Relaxed structures from a DFT study of these cases:
- (1,3-cyclohexadiene)(p-cymene)ruthenium adsorbed on a full inhibitor layer of (dimethylamino)trimethylsilane (bound by SiMe3(NMe2) + H* → SiC3H9* + C2H7N; 2.8 per nm²) on amorphous SiO2 with 4.1 OH per nm²
- the reaction O-H* + Ru(cymene)(chd) → O-Ru(cymene)(chd·H)* (Ru(cymene)(chd) = (1,3-cyclohexadiene)(p-cymene)ruthenium) at a full inhibitor layer of (dimethylamino)trimethylsilane (bound by SiMe3(NMe2) + H* → SiC3H9* + C2H7N; 2.8 per nm²) on amorphous SiO2 with 4.1 OH per nm²
- the reaction O-H* + Ru(cymene)(chd) → O-Ru(chd)(cymene·H)* (Ru(cymene)(chd) = (1,3-cyclohexadiene)(p-cymene)ruthenium) at a full inhibitor layer of (dimethylamino)trimethylsilane (bound by SiMe3(NMe2) + H* → SiC3H9* + C2H7N; 2.8 per nm²) on amorphous SiO2 with 4.1 OH per nm²
- (1,3-cyclohexadiene)(p-cymene)ruthenium adsorbed on a full inhibitor layer of (dimethylamino)trimethylsilane (bound by SiMe3(NMe2) + H* → SiC3H9* + C2H7N; 2.8 per nm²), less one molecule per cell, on amorphous SiO2 with 4.1 OH per nm²
- the reaction O-H* + Ru(cymene)(chd) → O-Ru(cymene)(chd·H)* (Ru(cymene)(chd) = (1,3-cyclohexadiene)(p-cymene)ruthenium) at a full inhibitor layer of (dimethylamino)trimethylsilane (bound by SiMe3(NMe2) + H* → SiC3H9* + C2H7N; 2.8 per nm²), less one molecule per cell, on amorphous SiO2 with 4.1 OH per nm²
- the reaction O-H* + Ru(cymene)(chd) → O-Ru(chd)(cymene·H)* (Ru(cymene)(chd) = (1,3-cyclohexadiene)(p-cymene)ruthenium) at a full inhibitor layer of (dimethylamino)trimethylsilane (bound by SiMe3(NMe2) + H* → SiC3H9* + C2H7N; 2.8 per nm²), less one molecule per cell, on amorphous SiO2 with 4.1 OH per nm²

They can include metastable forms and reference structures, such as a clean host or a free molecule. Learned potentials proposed many of the starting structures, and made any amorphous part.

A slab (C25H58O60RuSi32), relaxed in r2SCAN+rVV10 with the first 34 atoms held:
176
Lattice="12.0481 0 0 -0.1842 12.0409 0 0 0 32.5" pbc="T T F"
H 6.495 8.504 6
H 1.397 2.37 6.221
H 5.891 4.253 6.189
H 11.44 11.547 6.236
O 0.269 11.591 6.618
O 0.771 2.226 6.933
O 8.161 3.645 7.092
H 10.633 4.226 7.212
Si 6.606 3.958 7.436
Si 6.571 8.685 7.449
Si 0.771 0.764 7.654
O 7.192 10.182 7.744
H 2.94 4.14 7.884
Si 9.444 3.98 8.027
O 5.941 2.668 8.148
O 7.549 7.546 8.092
O 5.076 8.57 8.086
O 2.237 0.405 8.21
O 6.488 5.182 8.481
O 9.145 0.083 8.704
O 11.695 0.874 8.784
O 9.067 5.368 8.81
O 3.884 10.753 8.875
O 9.703 2.679 8.951
Si 7.654 6.183 8.968
Si 7.948 10.878 9.001
Si 3.326 0.06 9.347
Si 10.2 1.178 9.301
Si 4.285 9.267 9.312
O 8.806 9.659 9.647
O 2.968 8.441 9.835
O 6.863 11.426 10.101
O 5.329 9.28 10.562
O 2.308 11.819 10.685
Si 2.992 4.309 9.334
O 2.933 5.899 9.512
O 4.459 1.176 9.664
Si 5.346 2.532 9.652
O 4.372 3.768 9.978
O 1.8 3.571 10.151
O 7.317 6.471 10.512
Si 2.812 7.039 10.624
O 6.545 2.662 10.735
O 10.353 1.116 10.907
Si 9.217 9.516 11.218
O 1.395 6.8 11.403
O 10.689 10.073 11.516
O 11.764 3.289 11.59
O 4.13 7.041 11.592
O 9.056 3.209 11.711
Si 1.334 3.323 11.684
O 9.039 7.998 11.715
Si 7.117 11.513 11.707
Si 10.459 2.396 11.913
Si 7.607 2.504 11.941
Si 7.726 7.078 11.941
Si 5.006 8.385 11.917
Si 2.017 0.303 12.131
O 7.902 0.918 12.054
O 8.2 10.401 12.094
O 2.01 1.936 12.23
O 0.322 11.883 12.397
O 6.436 7.911 12.529
O 1.781 4.571 12.654
O 5.887 11.263 12.728
Si 11.39 10.688 12.84
Si 1.219 6.095 12.885
O 4.058 9.244 12.9
O 8.124 5.917 12.971
O 2.781 11.608 13.221
O 10.679 1.888 13.419
O 7.058 2.962 13.39
O 0.237 9.446 13.382
O 11.875 5.956 13.712
O 1.976 7.237 13.786
Si 3.409 10.293 13.943
O 10.322 11.354 13.889
H 4.107 3.243 14.406
H 5.13 4.673 14.42
Si 1.151 8.539 14.366
Si 5.932 11.418 14.364
Si 10.141 0.807 14.488
Si 8.601 5.83 14.519
O 6.065 0.944 14.7
O 8.6 1.201 14.789
Si 7.235 2.071 14.751
H 0.843 2.712 14.826
O 9.158 4.337 14.839
O 9.788 6.895 14.844
H 6.579 6.626 14.926
O 2.339 9.507 14.875
O 4.554 10.799 14.947
C 4.466 4.062 15.036
O 7.16 10.641 15.04
H 1.401 11.947 15.114
Si 11.354 6.543 15.198
H 3.597 4.674 15.293
O 7.28 6.184 15.414
H 9.884 4.31 15.48
O 0.13 7.951 15.468
O 10.848 0.98 15.912
C 0.976 2.777 15.911
H 9.527 8.986 15.908
H 2.052 2.841 16.08
O 6.905 2.956 16.055
H 0.496 3.7 16.243
C 1.143 11.842 16.168
H 0.607 10.899 16.285
Si 5.378 3.422 16.538
O 11.483 5.6 16.466
H 9.999 10.578 16.519
H 4.528 1.088 16.573
Si 0.256 1.229 16.635
H 2.337 7.104 16.601
Si 7.552 10.291 16.621
C 9.317 9.739 16.668
H 2.083 11.775 16.72
H 6.601 8.003 16.766
H 5.349 9.244 16.96
H 2.454 4.68 17.081
H 9.413 6.77 17.066
C 6.375 8.97 17.216
C 4.507 1.933 17.262
H 1.944 9.343 17.293
H 8.199 0.576 17.374
H 10.29 3.823 17.402
H 8.059 4.785 17.368
H 3.463 2.159 17.473
H 6.013 5.609 17.555
C 2.135 6.763 17.609
H 9.534 9.298 17.644
H 6.51 0.145 17.67
C 7.35 11.809 17.686
C 5.514 4.698 17.883
C 2.221 5.362 17.884
C 9.141 6.516 18.085
H 4.971 1.631 18.205
H 4.517 4.967 18.231
C 8.691 5.061 18.208
H 11.695 9.444 18.174
H 8.288 7.162 18.323
H 6.435 8.853 18.302
C 9.815 4.046 18.36
C 1.784 9.173 18.359
C 11.923 1.239 18.462
Ru 0.168 5.965 18.512
C 1.761 7.69 18.583
H 0.537 10.903 18.625
H 11.153 0.486 18.653
H 2.025 2.782 18.705
H 9.395 3.097 18.714
H 6.061 4.292 18.736
H 7.592 11.556 18.723
H 11.533 2.201 18.78
C 0.473 9.829 18.77
H 3.909 9.308 18.853
H 3.047 10.851 18.894
H 0.738 0.999 19.084
H 8.077 4.99 19.112
C 10.249 6.843 19.052
C 2.966 9.785 19.122
C 2.019 4.861 19.181
C 10.832 4.54 19.356
H 10.306 7.87 19.403
C 2.252 3.435 19.541
H 3.303 3.286 19.809
C 1.338 7.148 19.834
H 0.25 9.66 19.827
C 10.681 5.832 19.943
H 11.318 3.792 19.979
C 1.536 5.776 20.149
H 2.825 9.681 20.202
H 1.639 3.136 20.391
H 0.934 7.804 20.597
H 11.035 6.052 20.945
H 1.259 5.405 21.131

A slab (C25H58O60RuSi32), relaxed in r2SCAN+rVV10 with the first 34 atoms held:
176
Lattice="12.0481 0 0 -0.1842 12.0409 0 0 0 32.5" pbc="T T F"
H 6.495 8.504 6
H 1.397 2.37 6.221
H 5.891 4.253 6.189
H 11.44 11.547 6.236
O 0.269 11.591 6.618
O 0.771 2.226 6.933
O 8.161 3.645 7.092
H 10.633 4.226 7.212
Si 6.606 3.958 7.436
Si 6.571 8.685 7.449
Si 0.771 0.764 7.654
O 7.192 10.182 7.744
H 2.94 4.14 7.884
Si 9.444 3.98 8.027
O 5.941 2.668 8.148
O 7.549 7.546 8.092
O 5.076 8.57 8.086
O 2.237 0.405 8.21
O 6.488 5.182 8.481
O 9.145 0.083 8.704
O 11.695 0.874 8.784
O 9.067 5.368 8.81
O 3.884 10.753 8.875
O 9.703 2.679 8.951
Si 7.654 6.183 8.968
Si 7.948 10.878 9.001
Si 3.326 0.06 9.347
Si 10.2 1.178 9.301
Si 4.285 9.267 9.312
O 8.806 9.659 9.647
O 2.968 8.441 9.835
O 6.863 11.426 10.101
O 5.329 9.28 10.562
O 2.308 11.819 10.685
Si 3.003 4.304 9.33
O 2.991 5.898 9.481
O 4.467 1.166 9.662
Si 5.353 2.521 9.658
O 4.371 3.75 9.986
O 1.791 3.597 10.146
O 7.297 6.489 10.501
Si 2.839 7.028 10.595
O 6.535 2.637 10.769
O 10.344 1.102 10.907
Si 9.197 9.502 11.221
O 1.404 6.781 11.325
O 10.661 10.079 11.514
O 11.754 3.264 11.592
O 4.133 7.039 11.59
O 9.047 3.178 11.731
Si 1.324 3.316 11.674
O 9.031 7.984 11.72
Si 7.1 11.497 11.714
Si 10.455 2.368 11.929
Si 7.7 7.082 11.938
Si 4.998 8.389 11.92
Si 7.604 2.47 11.97
Si 2.006 0.3 12.125
O 7.912 0.887 12.08
O 8.167 10.372 12.1
O 2.015 1.932 12.205
O 0.302 11.894 12.364
O 6.432 7.938 12.522
O 1.759 4.565 12.647
O 5.864 11.292 12.742
Si 1.192 6.094 12.795
Si 11.396 10.683 12.818
O 8.071 5.885 12.929
O 4.032 9.253 12.887
O 2.735 11.602 13.246
O 0.269 9.445 13.315
O 10.698 1.845 13.43
O 7.072 2.89 13.447
O 11.776 6.018 13.483
O 1.943 7.203 13.741
Si 3.374 10.281 13.947
O 10.364 11.321 13.922
Si 1.132 8.509 14.316
Si 8.652 5.638 14.412
Si 5.919 11.373 14.385
Si 10.208 0.776 14.533
O 9.391 4.183 14.493
H 1.656 1.444 14.648
H 4.25 3.278 14.711
O 6.108 0.884 14.822
Si 7.283 1.997 14.803
O 9.707 6.811 14.818
O 8.664 1.15 14.872
O 2.3 9.482 14.87
H 10.24 4.163 14.965
H 4.961 4.869 14.991
Si 11.299 6.488 15.013
O 7.144 10.549 15.003
O 4.523 10.782 14.954
O 0.035 7.902 15.339
C 4.456 4.031 15.477
O 7.407 5.661 15.45
H 1.221 2.862 15.587
C 1.582 1.83 15.664
H 3.492 4.39 15.843
H 7.244 4.762 15.775
H 9.69 9.062 15.813
O 10.972 0.955 15.938
H 2.59 1.845 16.077
O 6.997 2.933 16.103
O 11.56 5.371 16.114
H 0.289 10.488 16.063
H 6.739 7.692 16.288
H 1.777 6.431 16.382
Si 7.53 10.04 16.541
H 9.909 10.652 16.549
C 9.352 9.717 16.616
Si 0.393 0.845 16.689
Si 5.525 3.326 16.83
H 9.246 4.575 16.76
H 5.445 8.793 16.775
C 6.498 8.546 16.923
C 0.624 11.086 16.909
H 4.549 1.032 16.995
H 1.695 10.916 17.039
H 4.08 6.545 17.235
H 9.228 6.987 17.327
H 2.017 4.223 17.395
H 3.297 8.118 17.382
H 7.777 0.297 17.504
C 1.911 6.472 17.464
H 0.416 8.136 17.53
H 9.614 9.247 17.569
C 4.744 1.863 17.674
C 3.284 7.089 17.746
C 9.428 4.91 17.767
H 6.327 5.508 17.758
H 0.107 10.704 17.793
C 7.106 11.391 17.756
H 6.029 11.56 17.798
C 1.713 5.076 17.991
C 0.76 7.251 18.048
H 6.625 8.237 17.965
H 3.793 2.18 18.114
C 9.431 6.287 18.131
C 5.955 4.563 18.157
Ru 11.46 5.51 18.297
C 0.288 1.562 18.403
H 0.124 2.64 18.388
H 5.379 1.504 18.488
H 10.024 2.934 18.48
C 9.922 3.986 18.704
H 6.725 4.143 18.812
H 5.074 4.776 18.768
H 3.497 7.098 18.819
H 7.434 11.103 18.76
H 1.235 1.361 18.916
H 11.541 1.093 18.988
C 1.353 4.861 19.304
C 0.424 7.111 19.403
C 8.92 6.682 19.495
H 7.827 6.772 19.462
H 1.407 3.869 19.731
H 9.3 7.674 19.757
C 10.296 4.623 19.927
H 11.896 7.868 19.926
C 0.755 5.909 20.084
C 9.346 5.641 20.536
H 10.833 4.01 20.644
H 8.475 5.101 20.93
H 9.808 6.124 21.399
C 0.658 5.829 21.591
H 0.387 3.655 21.781
H 1.362 7.886 21.846
H 11.691 6.102 21.891
H 2.642 6.672 21.87
H 2.047 4.213 21.987
C 1 4.463 22.179
C 1.615 6.879 22.178
H 0.861 4.484 23.261
H 1.577 6.856 23.269

A slab (C25H58O60RuSi32), relaxed in r2SCAN+rVV10 with the first 34 atoms held:
176
Lattice="12.0481 0 0 -0.1842 12.0409 0 0 0 32.5" pbc="T T F"
H 6.495 8.504 6
H 1.397 2.37 6.221
H 5.891 4.253 6.189
H 11.44 11.547 6.236
O 0.269 11.591 6.618
O 0.771 2.226 6.933
O 8.161 3.645 7.092
H 10.633 4.226 7.212
Si 6.606 3.958 7.436
Si 6.571 8.685 7.449
Si 0.771 0.764 7.654
O 7.192 10.182 7.744
H 2.94 4.14 7.884
Si 9.444 3.98 8.027
O 5.941 2.668 8.148
O 7.549 7.546 8.092
O 5.076 8.57 8.086
O 2.237 0.405 8.21
O 6.488 5.182 8.481
O 9.145 0.083 8.704
O 11.695 0.874 8.784
O 9.067 5.368 8.81
O 3.884 10.753 8.875
O 9.703 2.679 8.951
Si 7.654 6.183 8.968
Si 7.948 10.878 9.001
Si 3.326 0.06 9.347
Si 10.2 1.178 9.301
Si 4.285 9.267 9.312
O 8.806 9.659 9.647
O 2.968 8.441 9.835
O 6.863 11.426 10.101
O 5.329 9.28 10.562
O 2.308 11.819 10.685
Si 3.006 4.307 9.331
O 2.99 5.9 9.485
O 4.466 1.168 9.663
Si 5.355 2.521 9.659
O 4.377 3.753 9.984
O 1.799 3.6 10.152
O 7.299 6.481 10.505
Si 2.837 7.031 10.6
O 6.533 2.636 10.777
O 10.348 1.108 10.906
Si 9.196 9.487 11.216
O 1.406 6.787 11.338
O 10.675 10.048 11.472
O 11.755 3.282 11.581
O 4.129 7.044 11.596
O 9.049 3.183 11.731
Si 1.324 3.326 11.678
O 9.023 7.973 11.729
Si 7.107 11.494 11.713
Si 10.461 2.379 11.921
Si 7.691 7.07 11.948
Si 4.994 8.394 11.924
Si 7.61 2.469 11.973
Si 2.006 0.308 12.122
O 7.919 0.886 12.077
O 8.177 10.369 12.096
O 2.005 1.939 12.214
O 0.306 11.886 12.341
O 6.427 7.937 12.525
O 1.758 4.571 12.658
O 5.871 11.291 12.743
Si 1.199 6.104 12.812
Si 11.404 10.666 12.771
O 4.027 9.259 12.893
O 8.041 5.872 12.95
O 2.739 11.617 13.244
O 0.28 9.436 13.281
O 10.719 1.845 13.414
O 7.097 2.884 13.46
O 11.789 6.032 13.512
O 1.954 7.218 13.751
O 10.342 11.301 13.839
Si 3.373 10.294 13.948
Si 1.133 8.525 14.312
Si 8.659 5.636 14.423
Si 5.926 11.37 14.386
Si 10.23 0.745 14.482
O 9.437 4.203 14.52
O 6.135 0.877 14.83
Si 7.32 1.982 14.807
H 4.291 3.204 14.79
O 9.694 6.846 14.775
O 8.697 1.129 14.857
H 2.055 1.164 14.93
O 2.282 9.518 14.875
Si 11.284 6.533 15.023
O 7.144 10.533 14.992
O 4.525 10.79 14.954
H 10.209 4.224 15.113
H 4.974 4.809 15.07
H 1.278 2.699 15.333
O 0.036 7.939 15.343
H 9.675 9.188 15.342
O 7.45 5.642 15.508
C 4.493 3.956 15.557
C 1.677 1.771 15.754
O 11.035 0.855 15.861
H 3.528 4.29 15.942
H 7.336 4.742 15.851
O 7.062 2.9 16.124
O 11.485 5.458 16.175
H 6.718 7.727 16.289
C 9.473 9.63 16.315
H 2.537 2.025 16.375
H 1.813 6.474 16.36
H 0.636 10.519 16.37
H 10.083 10.529 16.41
Si 7.672 10.02 16.481
Si 0.376 0.893 16.74
Si 5.598 3.26 16.883
H 4.635 0.957 17.036
H 9.124 6.53 17.035
C 6.638 8.563 16.986
H 5.59 8.867 17.034
H 4.15 6.335 17.119
H 9.816 8.917 17.067
C 0.673 11.2 17.219
H 1.811 4.263 17.349
H 3.542 7.979 17.284
H 8.102 0.27 17.431
H 9.518 4.019 17.437
C 1.993 6.499 17.436
H 0.741 8.35 17.575
H 1.691 11.17 17.618
C 4.864 1.771 17.726
C 3.437 6.959 17.658
C 7.428 11.382 17.735
H 6.386 5.441 17.84
H 6.368 11.586 17.893
C 1.648 5.136 17.972
C 9.386 6.149 18.01
H 6.926 8.198 17.977
H -0.007 10.815 17.984
H 11.81 2.876 18.07
C 0.979 7.416 18.066
H 3.936 2.071 18.224
C 6.03 4.483 18.223
C 9.601 4.743 18.239
C -0.018 1.83 18.294
Ru 11.462 5.826 18.359
H 5.54 1.397 18.497
H 3.694 6.953 18.72
H 7.852 11.079 18.697
H 11.158 1.389 18.786
H 5.151 4.674 18.846
H 6.81 4.061 18.863
H 9.769 8.063 18.857
H 0.819 1.792 18.997
C 9.728 7 19.075
C 1.266 4.936 19.281
C 0.667 7.287 19.425
C 10.076 4.434 19.522
H 10.432 3.423 19.691
H 1.202 3.934 19.681
H 0.193 8.102 19.962
C 0.795 6.032 20.087
C 9.384 6.65 20.497
C 9.506 5.142 20.732
H 8.362 6.996 20.696
H 8.52 4.705 20.935
H 10.024 7.21 21.184
H 11.968 3.863 21.582
H 10.109 4.934 21.616
C 0.663 5.921 21.587
H 2.779 6.261 21.933
H 11.78 6.411 21.888
H 1.818 7.742 21.943
H 1.636 4.021 21.965
C 0.654 4.483 22.097
C 1.821 6.691 22.237
H 0.425 4.466 23.164
H 1.754 6.637 23.325
